Relaxed crystal structures

InGaTe2 (I4/mcm), relaxed in LDA:
{"group": "I4/mcm", "cell": {"a": 8.155, "c": 6.611}, "sites": [["In", "4a", 0, 0, 0.25], ["Ga", "4b", 0, 0.5, 0.25], ["Te", "8h", 0.1778, 0.6778, 0]]}

InBi2Te (P-3m1), relaxed in r2SCAN+rVV10:
{"group": "P-3m1", "cell": {"a": 4.388, "c": 17.501}, "sites": [["In", "2c", 0, 0, 0.0796], ["Te", "2d", "1/3", "2/3", 0.1566], ["Bi", "2c", 0, 0, 0.3303], ["Bi", "2d", "1/3", "2/3", 0.5747]]}

AgInPo2 (I-42d), relaxed in r2SCAN+rVV10:
{"group": "I-42d", "cell": {"a": 6.678, "c": 13.137}, "sites": [["Ag", "4a", 0, 0, 0], ["In", "4b", 0, 0, 0.5], ["Po", "8d", 0.2432, 0.25, 0.125]]}

LiInPo2 (I-42d), relaxed in r2SCAN+rVV10:
{"group": "I-42d", "cell": {"a": 6.616, "c": 12.988}, "sites": [["Li", "4a", 0, 0, 0], ["In", "4b", 0, 0, 0.5], ["Po", "8d", 0.2391, 0.25, 0.125]]}

LiInPo2 (P-4m2), relaxed in r2SCAN+rVV10:
{"group": "P-4m2", "cell": {"a": 4.612, "c": 6.621}, "sites": [["In", "1a", 0, 0, 0], ["Li", "1c", 0.5, 0.5, 0.5], ["Po", "2g", 0, 0.5, 0.2656]]}

AgInTe2 (P-4m2), relaxed in r2SCAN:
{"group": "P-4m2", "cell": {"a": 4.545, "c": 6.592}, "sites": [["In", "1a", 0, 0, 0], ["Ag", "1c", 0.5, 0.5, 0.5], ["Te", "2g", 0, 0.5, 0.256]]}

LiInPo2 (P-4m2), relaxed in r2SCAN:
{"group": "P-4m2", "cell": {"a": 4.64, "c": 6.697}, "sites": [["In", "1a", 0, 0, 0], ["Li", "1c", 0.5, 0.5, 0.5], ["Po", "2g", 0, 0.5, 0.263]]}

NaInPo2 (R-3m), relaxed in r2SCAN:
{"group": "R-3m", "cell": {"a": 4.424, "c": 23.43}, "sites": [["In", "3a", 0, 0, 0], ["Na", "3b", 0, 0, 0.5], ["Po", "6c", 0, 0, 0.2591]]}

InSn2Te (P-3m1), relaxed in r2SCAN:
{"group": "P-3m1", "cell": {"a": 4.531, "c": 16.524}, "sites": [["Sn", "2c", 0, 0, 0.0858], ["Sn", "2d", "1/3", "2/3", 0.1459], ["In", "2d", "1/3", "2/3", 0.3161], ["Te", "2d", "1/3", "2/3", 0.6076]]}

InSn2Te (P-3m1), relaxed in r2SCAN+rVV10:
{"group": "P-3m1", "cell": {"a": 4.504, "c": 16.247}, "sites": [["Sn", "2c", 0, 0, 0.0868], ["Sn", "2d", "1/3", "2/3", 0.148], ["In", "2d", "1/3", "2/3", 0.3202], ["Te", "2d", "1/3", "2/3", 0.6019]]}
